Relaxed point defects in ErVO4 (I41/a)

Each is one defect in a periodic cell, named by the atoms that it adds and removes. Nearby atoms may have rearranged, and its site needn't be the most stable one. Unless it was free, the lattice is the bulk crystal's, which may come from another functional.

O in place of one Er atom (Er9O41V10, charge -5), loosely relaxed in r2SCAN:
60
Lattice="7.4835 2.4945 -5.5305 -2.4945 7.4835 -5.5305 7.4835 2.4945 5.5305" pbc="T T T"
O 4.567 7.106 -7.675
O 5.687 9.942 -7.744
O 3.106 8.949 -7.636
Er 7.389 6.267 -6.937
V 4.89 8.723 -6.89
O 8.747 9.414 -6.141
O 1.256 8.031 -5.97
O 6.321 8.056 -6.027
O 6.055 5.607 -5.171
O -1.083 6.973 -5.187
O 1.368 5.482 -5.1
O 8.642 6.969 -5.052
O 3.67 7.108 -5.083
O 11.364 10.661 -4.864
Er 2.608 3.695 -4.212
V 0.07 6.245 -4.22
V 9.974 6.222 -4.21
V 4.955 6.343 -4.16
Er 7.54 8.755 -4.185
Er 2.502 8.802 -4.144
V 10.044 11.413 -3.99
O 5.382 3.097 -3.726
O -0.696 4.952 -3.359
O 9.245 9.844 -3.354
O 10.736 7.497 -3.303
O 5.744 7.623 -3.288
O 9.343 5.05 -3.205
O 4.092 5.194 -3.165
O 0.802 7.501 -3.245
O 3.234 2.512 -2.355
O 13.278 7.442 -2.407
O 1.72 4.877 -2.315
O 11.72 4.919 -2.315
O 6.709 5.087 -2.273
O 8.228 7.549 -2.279
O 3.285 7.622 -2.261
O 6.749 9.958 -2.297
Er 5.161 3.58 -1.536
V 2.538 6.211 -1.52
V 12.478 6.234 -1.462
Er 10.028 8.89 -1.483
V 2.477 1.272 -1.394
Er 9.962 3.707 -1.418
V 7.484 6.27 -1.373
Er 5.017 8.818 -1.334
O 1.237 2.094 -0.614
O 13.726 5.502 -0.631
O 3.729 5.544 -0.494
O 8.777 5.466 -0.513
O 6.174 7.033 -0.497
O 11.192 6.984 -0.538
O 6.502 2.193 -0.108
O 3.814 3.019 0.407
O 6.204 4.581 0.42
O 8.866 3.026 0.512
O 11.13 4.346 0.47
V 7.472 3.718 1.282
Er 4.987 6.267 1.364
O 8.229 5.016 2.162
O 6.761 2.542 2.337

O in place of one Er atom (Er9O41V10, charge +2, atomic moments summing to 0.9 μB), loosely relaxed in r2SCAN:
60
Lattice="7.4835 2.4945 -5.5305 -2.4945 7.4835 -5.5305 7.4835 2.4945 5.5305" pbc="T T T"
O 4.088 7.57 -7.849
O 5.652 9.909 -7.811
Er 7.542 6.185 -6.796
V 4.941 8.746 -6.847
O 8.615 9.39 -6.078
O 1.201 7.875 -6.007
O 6.226 7.953 -5.988
O 3.661 7.018 -5.058
O 1.335 5.291 -4.975
O 6.187 5.63 -5.044
O 8.743 7 -4.957
O 11.108 10.595 -4.982
O 6.62 3.409 -4.685
Er 2.45 8.739 -4.229
Er 2.628 3.648 -4.067
V 0.114 6.044 -4.054
V 9.995 6.167 -4.109
V 4.952 6.29 -4.12
Er 7.39 8.645 -4.137
V 9.809 11.164 -4.034
O 5.793 2.932 -3.72
O 0.66 7.471 -3.338
O 9.17 9.751 -3.278
O 4.273 4.974 -3.201
O 9.325 4.951 -3.228
O 5.646 7.594 -3.204
O -0.708 4.891 -3.122
O 10.893 7.315 -2.976
O 3.721 2.312 -2.468
O 3.139 7.49 -2.304
O 13.285 7.587 -2.272
O 6.664 9.924 -2.313
O 1.809 4.885 -2.248
O 11.743 4.861 -2.21
O 6.712 5.25 -2.081
O 8.213 7.52 -2.143
V 12.195 6.407 -1.631
V 2.582 1.194 -1.531
Er 4.784 8.812 -1.535
Er 9.862 3.624 -1.444
Er 5.053 3.894 -1.3
V 2.479 6.212 -1.346
Er 9.967 8.745 -1.323
V 7.582 6.289 -1.145
O 1.49 2.038 -0.599
O 6.141 2.11 -0.485
O 8.915 5.434 -0.487
O 13.666 5.564 -0.451
O 3.804 5.595 -0.382
O 11.224 6.982 -0.389
O 6.123 7.358 -0.254
O 6.324 8.763 0.155
O 3.84 3.041 0.488
O 8.666 2.965 0.472
O 11.14 4.307 0.468
O 6.348 4.792 0.482
V 7.5 3.823 1.395
Er 4.887 6.313 1.513
O 6.607 2.612 2.271
O 8.394 4.964 2.346

O in place of one Er atom (Er9O41V10, charge -2, atomic moments summing to 0.9 μB), loosely relaxed in r2SCAN:
60
Lattice="7.4835 2.4945 -5.5305 -2.4945 7.4835 -5.5305 7.4835 2.4945 5.5305" pbc="T T T"
O 4.266 7.434 -7.751
O 5.74 9.927 -7.772
Er 7.484 6.18 -6.863
V 5.019 8.73 -6.842
O 1.362 8.01 -6.071
O 6.349 7.996 -5.999
O 8.794 9.594 -5.963
O 3.76 9.528 -5.926
O -1.134 6.934 -5.156
O 6.137 5.547 -5.142
O 8.693 7.023 -5.055
O 11.283 10.502 -5.077
O 1.323 5.516 -5.019
O 3.718 6.981 -5.025
V 9.89 11.132 -4.318
Er 2.493 8.723 -4.16
Er 2.489 3.785 -4.144
V 5.004 6.219 -4.126
V 0.001 6.254 -4.141
V 9.973 6.252 -4.15
Er 7.481 8.705 -4.144
O 5.847 2.898 -3.977
O -0.735 4.946 -3.251
O 9.247 9.903 -3.304
O 4.235 4.928 -3.213
O 5.766 7.532 -3.25
O 10.736 7.542 -3.247
O 0.756 7.551 -3.234
O 9.255 5.129 -3.149
O 5.68 2.162 -2.865
O 3.327 2.563 -2.342
O 11.714 4.931 -2.34
O 3.289 7.506 -2.282
O 13.234 7.547 -2.336
O 6.758 9.989 -2.336
O 1.728 4.99 -2.25
O 6.698 5.008 -2.202
O 8.215 7.575 -2.248
Er 9.891 3.774 -1.47
V 12.46 6.239 -1.477
V 2.555 1.28 -1.43
V 2.505 6.263 -1.381
V 7.464 6.255 -1.37
Er 10 8.705 -1.366
Er 5.066 8.782 -1.398
Er 4.998 3.827 -1.292
O 13.741 5.488 -0.712
O 1.365 2.055 -0.545
O 3.758 5.512 -0.45
O 11.186 6.945 -0.496
O 6.173 6.984 -0.463
O 8.729 5.497 -0.444
O 11.109 4.492 0.444
O 3.799 2.999 0.496
O 8.768 2.997 0.459
O 6.208 4.533 0.523
V 7.505 3.75 1.371
Er 5.009 6.273 1.424
O 6.757 2.472 2.254
O 8.266 5.008 2.292

O in place of one Er atom (Er9O41V10, charge -4, atomic moments summing to 0.9 μB), loosely relaxed in r2SCAN:
60
Lattice="7.4835 2.4945 -5.5305 -2.4945 7.4835 -5.5305 7.4835 2.4945 5.5305" pbc="T T T"
O 3.158 9.182 -7.821
O 5.76 9.928 -7.756
O 4.439 7.19 -7.663
Er 7.419 6.225 -6.911
V 4.953 8.726 -6.89
O 8.748 9.454 -6.103
O 1.346 8.037 -6.043
O 6.338 8.037 -6.027
O 3.996 9.608 -5.688
O 6.055 5.595 -5.167
O -1.076 6.968 -5.189
O 1.324 5.479 -5.076
O 8.647 6.97 -5.054
O 3.661 7.04 -5.044
O 11.333 10.602 -4.933
Er 2.528 3.724 -4.196
V 0.034 6.243 -4.178
V 9.972 6.213 -4.208
Er 7.534 8.742 -4.179
Er 2.51 8.78 -4.158
V 4.96 6.309 -4.136
V 10.028 11.344 -4.056
O 5.561 3.055 -3.708
O -0.741 4.946 -3.319
O 0.803 7.517 -3.255
O 10.724 7.497 -3.299
O 5.743 7.616 -3.285
O 9.276 9.868 -3.326
O 4.113 5.11 -3.172
O 9.33 5.061 -3.189
O 3.234 2.541 -2.383
O 13.241 7.48 -2.373
O 1.698 4.913 -2.307
O 11.733 4.923 -2.324
O 6.695 5.098 -2.269
O 3.289 7.591 -2.27
O 8.217 7.555 -2.271
O 6.773 9.968 -2.308
Er 5.085 3.709 -1.514
V 2.516 6.228 -1.491
V 12.469 6.234 -1.452
V 2.522 1.278 -1.416
Er 9.961 3.729 -1.438
V 7.467 6.275 -1.364
Er 10 8.762 -1.426
Er 5.028 8.818 -1.35
O 1.287 2.075 -0.602
O 13.725 5.502 -0.631
O 3.729 5.526 -0.499
O 8.752 5.464 -0.498
O 6.162 7.022 -0.482
O 11.163 6.958 -0.526
O 3.81 3.007 0.413
O 6.189 4.555 0.428
O 8.876 3.035 0.51
O 11.177 4.424 0.469
V 7.479 3.726 1.283
Er 4.971 6.257 1.381
O 8.201 5.021 2.188
O 6.767 2.544 2.319

O in place of one V atom (Er10O41V9, charge +1), loosely relaxed in r2SCAN:
60
Lattice="7.4835 2.4945 -5.5305 -2.4945 7.4835 -5.5305 7.4835 2.4945 5.5305" pbc="T T T"
O 5.675 9.937 -7.881
O 4.337 7.504 -7.75
Er 7.557 6.264 -6.88
V 4.996 8.823 -6.774
O 1.159 8.042 -6.114
O 3.514 9.479 -6.121
O 6.35 7.918 -6.02
O 8.71 9.51 -5.965
O 5.985 10.091 -5.308
O 6.311 5.478 -5.052
O 1.314 5.584 -5.121
O 3.711 7.055 -5.08
O -1.308 6.909 -5.031
O 8.754 6.991 -5.034
O 11.235 10.467 -4.984
Er 2.571 3.911 -4.317
V 0.008 6.213 -4.16
V 5.005 6.265 -4.22
Er 2.375 8.738 -4.24
V 9.895 11.234 -4.19
Er 7.419 3.703 -4.13
V 9.982 6.253 -4.078
Er 7.439 8.702 -4.144
O 5.567 2.563 -3.279
O -0.596 4.841 -3.289
O 4.273 5.011 -3.296
O 0.687 7.52 -3.262
O 9.203 4.953 -3.223
O 5.715 7.48 -3.23
O 10.768 7.569 -3.23
O 9.133 10.02 -3.218
O 1.608 2.489 -2.859
O 11.719 5.011 -2.353
O 3.01 2.599 -2.344
O 1.814 5.063 -2.286
O 8.248 7.479 -2.287
O 13.386 7.5 -2.313
O 3.188 7.602 -2.289
O 6.581 9.802 -2.266
O 6.743 4.9 -2.225
V 12.527 6.252 -1.457
V 2.277 1.142 -1.428
Er 9.916 3.715 -1.37
Er 4.965 3.794 -1.389
V 7.52 6.201 -1.373
Er 10.01 8.816 -1.443
V 2.522 6.301 -1.347
Er 4.963 8.588 -1.326
O 13.734 5.422 -0.543
O 3.865 5.568 -0.501
O 11.282 7.064 -0.55
O 1.158 1.9 -0.403
O 8.769 5.463 -0.433
O 6.243 6.902 -0.436
O 11.121 4.509 0.433
O 3.711 3.051 0.456
O 6.357 4.331 0.575
O 7.241 3.578 1.314
Er 5.033 6.267 1.48
O 6.606 2.603 2

O in place of one V atom (Er10O41V9, charge +3), loosely relaxed in r2SCAN:
60
Lattice="7.4835 2.4945 -5.5305 -2.4945 7.4835 -5.5305 7.4835 2.4945 5.5305" pbc="T T T"
O 4.242 7.487 -7.853
O 5.712 10.024 -7.78
Er 7.603 6.362 -6.862
V 4.945 8.751 -6.903
O 1.151 7.991 -6.199
O 3.656 9.517 -6.015
O 8.566 9.468 -6.003
O 6.214 8.071 -5.949
O 1.285 5.539 -5.154
O 3.692 6.932 -5.158
O 6.348 5.569 -5.051
O -1.368 6.903 -5.055
O 8.8 7.037 -5.057
O 11.146 10.421 -5.054
Er 2.604 3.916 -4.345
Er 2.377 8.553 -4.348
V -0.034 6.206 -4.219
V 10.069 6.248 -4.18
V 5.007 6.264 -4.223
V 9.873 11.208 -4.176
Er 7.479 3.742 -4.093
Er 7.451 8.654 -4.089
O 4.32 4.949 -3.345
O 0.659 7.518 -3.34
O 10.845 7.493 -3.251
O 9.095 9.961 -3.254
O 5.608 2.482 -3.227
O -0.642 4.921 -3.243
O 9.344 4.999 -3.231
O 5.619 7.546 -3.243
O 1.593 2.536 -2.849
O 3.005 2.554 -2.404
O 11.955 4.923 -2.408
O 1.849 5.033 -2.283
O 3.129 7.431 -2.277
O 8.215 7.472 -2.319
O 13.498 7.607 -2.3
O 6.45 9.844 -2.298
O 6.745 4.933 -2.248
Er 10.007 3.712 -1.452
Er 9.974 8.723 -1.505
V 2.24 1.134 -1.447
Er 4.942 3.762 -1.45
V 7.513 6.206 -1.373
V 12.717 6.342 -1.449
V 2.49 6.231 -1.256
Er 4.86 8.589 -1.332
O 11.311 6.967 -0.668
O 8.802 5.443 -0.482
O 3.893 5.49 -0.466
O 1.21 1.95 -0.374
O 13.747 5.524 -0.379
O 6.245 6.886 -0.414
O 3.836 2.996 0.426
O 11.123 4.48 0.423
O 8.341 3.075 0.531
O 6.626 4.394 0.534
O 7.479 3.733 1.241
Er 5.009 6.303 1.446
O 5.882 2.448 2.674

O in place of one V atom (Er10O41V9, charge -1, atomic moments summing to 1.8 μB), loosely relaxed in r2SCAN:
60
Lattice="7.4835 2.4945 -5.5305 -2.4945 7.4835 -5.5305 7.4835 2.4945 5.5305" pbc="T T T"
O 5.738 9.889 -7.942
O 4.308 7.551 -7.737
Er 7.562 6.195 -6.888
V 5.087 8.863 -6.722
O 1.158 8.033 -6.144
O 3.585 9.501 -6.079
O 6.248 7.705 -5.987
O 8.753 9.486 -6.008
O 6.169 10.063 -5.461
O 1.309 5.548 -5.092
O -1.297 6.893 -5.05
O 3.67 7.034 -5.062
O 6.327 5.386 -5.009
O 8.748 6.981 -5.03
O 11.247 10.482 -5.03
V 5.017 6.258 -4.256
Er 2.545 3.806 -4.195
V 0.013 6.209 -4.158
Er 2.365 8.731 -4.247
Er 7.393 8.751 -4.25
V 9.953 11.243 -4.169
Er 7.483 3.686 -4.147
V 9.967 6.256 -4.063
O 5.676 2.586 -3.317
O -0.623 4.864 -3.275
O 4.276 5.053 -3.277
O 0.716 7.522 -3.277
O 5.722 7.485 -3.263
O 9.179 9.993 -3.25
O 9.186 4.952 -3.216
O 10.757 7.571 -3.213
O 3.269 2.633 -2.266
O 11.674 5.015 -2.32
O 1.812 5.051 -2.294
O 8.251 7.473 -2.276
O 13.298 7.543 -2.261
O 3.232 7.63 -2.301
O 6.632 9.866 -2.346
O 6.77 4.888 -2.202
V 2.361 1.266 -1.553
Er 4.972 3.763 -1.387
V 7.524 6.205 -1.358
V 12.493 6.248 -1.429
V 2.557 6.303 -1.389
Er 5.025 8.656 -1.381
Er 10.017 8.829 -1.424
Er 9.884 3.681 -1.347
O 13.759 5.424 -0.578
O 3.848 5.55 -0.497
O 6.227 6.916 -0.453
O 11.267 7.037 -0.484
O 1.23 1.909 -0.44
O 8.766 5.469 -0.409
O 3.696 3.035 0.496
O 11.162 4.486 0.456
O 6.118 4.378 0.682
O 7.044 3.676 1.394
Er 4.999 6.318 1.506
O 6.515 2.624 2.063
O 8.712 4.983 2.558

O in place of one V atom (Er10O41V9, charge -3), loosely relaxed in r2SCAN:
60
Lattice="7.4835 2.4945 -5.5305 -2.4945 7.4835 -5.5305 7.4835 2.4945 5.5305" pbc="T T T"
O 4.209 7.527 -7.782
O 5.659 10.028 -7.692
Er 7.496 6.254 -6.927
V 4.926 8.752 -6.805
O 1.146 7.993 -6.062
O 6.238 7.973 -5.97
O 8.615 9.352 -6.023
O 3.676 9.529 -5.886
O 1.356 5.445 -5.05
O 6.321 5.587 -5.056
O 3.657 6.992 -5.09
O 8.771 6.911 -4.983
O -1.417 7.083 -4.955
O 11.208 10.475 -5.013
O 6.543 10.457 -4.888
Er 2.641 3.718 -4.266
V -0.063 6.184 -4.306
Er 7.42 3.791 -4.152
V 4.971 6.28 -4.217
Er 2.394 8.775 -4.096
V 9.987 11.212 -4.057
V 10.013 6.179 -4.013
Er 7.476 8.611 -4.007
O 9.163 4.805 -3.345
O -0.709 4.969 -3.259
O 4.267 4.996 -3.307
O 0.667 7.395 -3.312
O 5.583 7.574 -3.259
O 10.748 7.597 -3.278
O 5.766 2.548 -3.212
O 9.177 9.924 -3.202
O 6.709 5.043 -2.381
O 11.347 5.03 -2.382
O 13.344 7.608 -2.371
O 3.39 2.577 -2.263
O 1.778 4.837 -2.3
O 3.105 7.491 -2.282
O 8.195 7.354 -2.188
O 6.688 9.797 -2.227
V 12.669 6.124 -1.691
V 2.432 1.269 -1.557
Er 9.944 3.688 -1.373
V 2.428 6.177 -1.406
Er 9.952 8.606 -1.396
Er 4.894 8.829 -1.371
Er 5.067 3.81 -1.35
V 7.347 6.054 -1.121
O 1.194 1.999 -0.604
O 11.341 6.936 -0.649
O 8.851 5.429 -0.502
O 3.756 5.537 -0.53
O 13.694 5.557 -0.415
O 6.302 7.357 -0.384
O 6.264 4.991 0.056
O 3.786 3.075 0.51
O 11.296 4.431 0.467
Er 5.059 6.254 1.304
O 8.066 3.748 1.382
O 8.756 4.693 2.246
O 6.187 2.517 2.698

O in place of one V atom (Er10O41V9, charge -5), loosely relaxed in r2SCAN:
60
Lattice="7.4835 2.4945 -5.5305 -2.4945 7.4835 -5.5305 7.4835 2.4945 5.5305" pbc="T T T"
O 4.268 7.576 -7.681
O 5.648 10.09 -7.63
Er 7.58 6.175 -6.947
V 4.996 8.832 -6.652
O 6.427 7.926 -6.11
O 1.029 7.972 -6.104
O 8.742 9.412 -6.024
O 3.698 7.039 -5.069
O 1.394 5.458 -5.033
O 6.302 5.577 -5.031
O 11.179 10.538 -4.962
O 8.771 6.948 -4.927
O -1.458 7.06 -4.933
O 5.469 9.813 -4.883
O 6.758 10.494 -4.948
V -0.039 6.221 -4.334
V 4.953 6.235 -4.181
Er 2.388 8.831 -4.15
Er 2.477 3.589 -4.104
Er 7.438 3.804 -4.137
Er 7.381 8.634 -4.076
V 10.011 6.219 -3.965
V 9.939 11.26 -3.989
O 5.811 2.614 -3.257
O 4.202 4.95 -3.31
O 9.135 4.855 -3.277
O -0.648 4.984 -3.314
O 0.665 7.447 -3.323
O 10.759 7.646 -3.267
O 5.598 7.49 -3.206
O 9.186 9.875 -3.226
O 3.553 2.424 -2.361
O 6.682 5.061 -2.362
O 11.334 5.094 -2.42
O 13.314 7.663 -2.37
O 1.813 4.907 -2.252
O 3.138 7.549 -2.325
O 6.6 9.837 -2.257
O 8.198 7.365 -2.146
V 12.654 6.191 -1.69
V 2.281 1.345 -1.63
Er 9.984 3.712 -1.401
V 2.505 6.234 -1.406
Er 9.95 8.694 -1.381
Er 4.844 8.856 -1.381
Er 5.074 3.802 -1.347
V 7.347 6.067 -1.109
O 11.352 6.967 -0.684
O 5.928 1.989 -0.481
O 8.838 5.428 -0.467
O 3.836 5.598 -0.522
O 1.239 2 -0.412
O 13.72 5.615 -0.444
O 6.282 7.37 -0.401
O 6.293 4.995 0.111
O 3.734 3.123 0.495
O 11.286 4.467 0.469
Er 5.07 6.317 1.332
O 6.173 2.559 2.678
O 8.66 4.939 2.668

O in place of one V atom (Er10O41V9, charge +2, atomic moments summing to 0.9 μB), loosely relaxed in r2SCAN:
60
Lattice="7.4835 2.4945 -5.5305 -2.4945 7.4835 -5.5305 7.4835 2.4945 5.5305" pbc="T T T"
O 5.601 9.996 -7.918
O 4.333 7.488 -7.749
Er 7.632 6.242 -6.916
V 4.862 8.882 -6.879
O 1.173 8.018 -6.082
O 6.354 8.18 -5.965
O 8.794 9.484 -5.947
O 6.205 9.589 -5.476
O 1.327 5.548 -5.099
O 6.3 5.61 -5.098
O 3.752 7.124 -5.099
O -1.289 6.948 -5.039
O 8.753 6.949 -5.024
O 11.264 10.506 -4.973
Er 2.571 3.865 -4.32
Er 7.381 3.757 -4.153
V 0.005 6.204 -4.174
V 5.001 6.314 -4.196
Er 2.359 8.742 -4.227
V 9.901 11.23 -4.195
V 9.986 6.223 -4.056
Er 7.621 8.62 -4.005
O 5.538 2.572 -3.286
O 4.26 5.024 -3.324
O -0.619 4.886 -3.243
O 9.194 4.913 -3.224
O 0.703 7.485 -3.244
O 5.752 7.509 -3.214
O 10.774 7.558 -3.235
O 9.197 10.002 -3.185
O 1.571 2.469 -2.857
O 2.976 2.552 -2.352
O 11.694 5.016 -2.37
O 1.84 5.024 -2.28
O 13.381 7.535 -2.294
O 3.209 7.628 -2.322
O 6.616 9.79 -2.264
O 6.697 4.928 -2.226
O 8.318 7.417 -2.227
V 12.517 6.27 -1.478
V 2.285 1.113 -1.387
Er 9.988 3.698 -1.415
Er 4.885 3.842 -1.419
V 2.549 6.308 -1.39
Er 10.024 8.78 -1.396
V 7.52 6.158 -1.328
Er 4.977 8.596 -1.32
O 5.97 2.067 -0.619
O 13.713 5.452 -0.552
O 3.881 5.614 -0.513
O 11.276 7.052 -0.543
O 1.133 1.905 -0.411
O 8.723 5.336 -0.39
O 6.28 6.933 -0.406
O 3.673 3.035 0.433
O 11.101 4.463 0.427
O 6.157 4.388 0.621
O 7.094 3.689 1.318
Er 5.026 6.276 1.467
O 6.597 2.647 1.984

O in place of one V atom (Er10O41V9, charge -2, atomic moments summing to 0.9 μB), loosely relaxed in r2SCAN:
60
Lattice="7.4835 2.4945 -5.5305 -2.4945 7.4835 -5.5305 7.4835 2.4945 5.5305" pbc="T T T"
O 4.235 7.504 -7.769
O 5.662 10.055 -7.705
Er 7.457 6.296 -6.907
V 4.933 8.761 -6.824
O 1.201 7.942 -5.966
O 6.254 8.039 -5.954
O 8.616 9.376 -6.012
O 3.687 9.526 -5.89
O 1.354 5.422 -5.055
O 3.696 6.97 -5.068
O 6.303 5.593 -5.045
O 8.758 6.941 -4.999
O -1.345 7.104 -4.983
O 11.23 10.471 -5.008
Er 2.677 3.737 -4.305
V -0.021 6.205 -4.273
Er 7.421 3.782 -4.153
V 4.984 6.277 -4.163
V 10.008 6.18 -4.069
Er 2.459 8.771 -4.071
V 9.988 11.189 -4.066
Er 7.51 8.612 -3.991
O 9.171 4.828 -3.358
O -0.722 4.992 -3.263
O 4.257 4.974 -3.285
O 0.707 7.393 -3.267
O 10.773 7.54 -3.279
O 5.739 2.528 -3.203
O 5.612 7.609 -3.25
O 9.217 9.888 -3.198
O 11.404 4.991 -2.388
O 6.689 5.07 -2.401
O 13.334 7.597 -2.354
O 3.295 2.462 -2.304
O 1.768 4.826 -2.294
O 3.143 7.463 -2.265
O 8.202 7.373 -2.214
O 6.716 9.889 -2.246
V 12.679 6.111 -1.678
V 2.487 1.228 -1.403
Er 9.974 3.703 -1.413
V 2.424 6.166 -1.395
Er 9.997 8.585 -1.392
Er 4.907 8.832 -1.361
Er 5.057 3.801 -1.348
V 7.358 6.076 -1.163
O 1.161 2.025 -0.612
O 11.336 6.915 -0.637
O 8.863 5.432 -0.55
O 3.74 5.509 -0.512
O 13.676 5.535 -0.395
O 6.278 7.313 -0.422
O 6.282 4.938 0.055
O 3.768 3.025 0.461
O 11.265 4.4 0.474
O 8.863 3.07 0.695
Er 5.079 6.237 1.29
O 7.943 3.798 1.392
O 8.48 4.852 2.047
O 6.251 2.524 2.693

O in place of one V atom (Er10O41V9, charge -4, atomic moments summing to 0.9 μB), loosely relaxed in r2SCAN:
60
Lattice="7.4835 2.4945 -5.5305 -2.4945 7.4835 -5.5305 7.4835 2.4945 5.5305" pbc="T T T"
O 4.25 7.562 -7.811
O 5.675 10.063 -7.593
Er 7.576 6.179 -6.955
V 4.92 8.756 -6.764
O 1.057 7.991 -6.096
O 6.257 7.93 -5.999
O 8.628 9.411 -6.008
O 3.685 7.036 -5.107
O 1.367 5.457 -5.025
O 6.321 5.561 -5.043
O 8.774 6.96 -4.962
O 11.146 10.517 -5.009
O -1.467 7.05 -4.935
O 5.628 9.873 -4.728
V -0.055 6.228 -4.311
V 4.959 6.241 -4.225
Er 2.482 3.614 -4.087
Er 7.445 3.806 -4.146
Er 2.395 8.814 -4.145
V 10.01 6.214 -4.001
Er 7.461 8.582 -3.974
V 9.946 11.257 -4.01
O 5.837 2.586 -3.257
O 9.142 4.869 -3.28
O -0.669 4.997 -3.279
O 4.22 4.965 -3.342
O 0.648 7.461 -3.321
O 10.755 7.621 -3.277
O 5.585 7.482 -3.214
O 9.19 9.885 -3.216
O 6.688 5.053 -2.361
O 11.373 5.067 -2.426
O 13.317 7.658 -2.395
O 3.553 2.448 -2.35
O 3.09 7.548 -2.287
O 1.807 4.944 -2.245
O 8.199 7.376 -2.166
O 6.627 9.841 -2.231
V 12.655 6.194 -1.704
V 2.313 1.348 -1.602
Er 5.06 3.808 -1.377
Er 9.998 3.751 -1.415
V 2.461 6.253 -1.354
Er 9.917 8.655 -1.377
Er 4.842 8.85 -1.405
V 7.33 6.041 -1.092
O 11.37 6.979 -0.705
O 5.996 1.998 -0.483
O 8.851 5.44 -0.468
O 3.82 5.586 -0.527
O 13.719 5.601 -0.473
O 1.252 2.01 -0.409
O 6.273 7.343 -0.403
O 6.319 4.963 0.107
O 3.756 3.114 0.487
O 11.289 4.489 0.472
O 9.248 3.106 0.706
Er 5.069 6.302 1.301
O 6.22 2.548 2.611
O 8.657 4.964 2.67

Er in place of one O atom (Er11O39V10, charge +3), loosely relaxed in r2SCAN:
60
Lattice="7.4835 2.4945 -5.5305 -2.4945 7.4835 -5.5305 7.4835 2.4945 5.5305" pbc="T T T"
O 4.147 7.223 -7.78
Er 7.512 6.367 -7.023
V 4.603 7.972 -6.338
O 6.283 8.311 -6.232
O 3.591 9.42 -6.096
O 1.209 7.915 -5.976
O 8.751 9.45 -5.939
O 6.158 5.635 -5.221
O 1.23 5.424 -5.077
O -1.331 7.092 -5.051
O 8.61 6.902 -4.989
O 3.795 7.025 -5.018
O 11.29 10.549 -4.952
Er 7.422 3.945 -4.48
Er 2.477 3.736 -4.2
V -0.047 6.281 -4.202
Er 2.401 8.773 -4.173
Er 7.495 8.781 -4.16
V 9.872 6.153 -4.083
V 5.051 6.174 -3.975
V 10.137 11.282 -3.938
O 4.175 4.873 -3.258
O -0.831 5.067 -3.295
O 10.672 7.446 -3.269
O 9.166 4.763 -3.219
O 5.763 7.547 -3.216
O 9.252 9.969 -3.215
O 6.141 2.567 -3.099
O 0.613 7.485 -3.139
O 13.322 7.525 -2.457
O 3.318 2.404 -2.392
O 11.791 5.097 -2.434
O 8.19 7.487 -2.352
O 1.807 4.951 -2.272
O 6.625 5.01 -2.343
O 3.151 7.591 -2.27
O 6.691 9.981 -2.335
V 12.504 6.366 -1.479
V 2.497 1.225 -1.415
Er 4.684 3.763 -1.376
V 2.497 6.256 -1.384
V 7.439 6.287 -1.385
Er 9.805 8.597 -1.43
Er 4.972 8.748 -1.394
Er 7.636 3.291 -1.319
Er 10.539 3.878 -1.251
O 8.76 5.345 -0.664
O 1.211 2.078 -0.639
O 13.749 5.551 -0.612
O 11.18 6.991 -0.568
O 3.796 5.571 -0.478
O 6.192 7.012 -0.452
O 6.361 4.327 0.293
O 3.636 2.976 0.445
O 8.84 3.108 0.518
O 11.462 4.6 0.582
Er 4.972 6.223 1.35
V 7.52 3.765 1.545
O 6.737 2.385 2.225
O 8.247 5.182 2.25

Er in place of one O atom (Er11O39V10, charge +5), loosely relaxed in r2SCAN:
60
Lattice="7.4835 2.4945 -5.5305 -2.4945 7.4835 -5.5305 7.4835 2.4945 5.5305" pbc="T T T"
O 4.134 7.286 -7.744
Er 7.548 6.334 -7.045
V 4.577 7.976 -6.293
O 6.246 8.166 -6.172
O 3.719 9.454 -6.11
O 1.224 7.941 -5.999
O 8.72 9.339 -5.933
O 6.165 5.606 -5.199
O 1.188 5.377 -5.11
O -1.335 7.07 -5.052
O 3.713 7.033 -5.04
O 8.592 6.775 -4.916
O 11.267 10.601 -4.896
Er 7.486 3.926 -4.542
Er 2.488 3.725 -4.22
V -0.065 6.244 -4.207
Er 2.346 8.786 -4.154
V 5.041 6.175 -4.053
Er 7.518 8.736 -4.148
V 9.886 6.109 -4.008
V 10.116 11.327 -3.888
O -0.833 5.053 -3.262
O 5.665 7.519 -3.251
O 9.182 4.659 -3.162
O 4.198 4.955 -3.233
O 10.617 7.472 -3.246
O 9.241 9.984 -3.202
O 6.159 2.646 -3.079
O 0.621 7.433 -3.149
O 11.756 5.163 -2.457
O 3.38 2.419 -2.436
O 13.279 7.601 -2.417
O 6.696 9.941 -2.375
O 1.854 4.903 -2.281
O 6.653 5.097 -2.3
O 8.113 7.487 -2.322
O 3.043 7.693 -2.195
V 2.535 1.203 -1.496
Er 7.703 3.389 -1.497
V 12.493 6.403 -1.478
Er 4.664 3.797 -1.361
V 2.493 6.243 -1.398
Er 9.771 8.589 -1.42
Er 4.951 8.764 -1.379
Er 10.651 3.819 -1.257
V 7.443 6.32 -1.286
O 1.27 2.045 -0.697
O 8.787 5.366 -0.641
O 13.749 5.572 -0.647
O 3.805 5.616 -0.485
O 11.203 7.041 -0.523
O 6.156 7.033 -0.406
O 6.438 4.347 0.252
O 8.82 3.045 0.402
O 3.652 3.01 0.469
O 11.473 4.605 0.573
Er 4.928 6.268 1.379
V 7.556 3.722 1.45
O 6.743 2.412 2.191
O 8.255 5.08 2.237
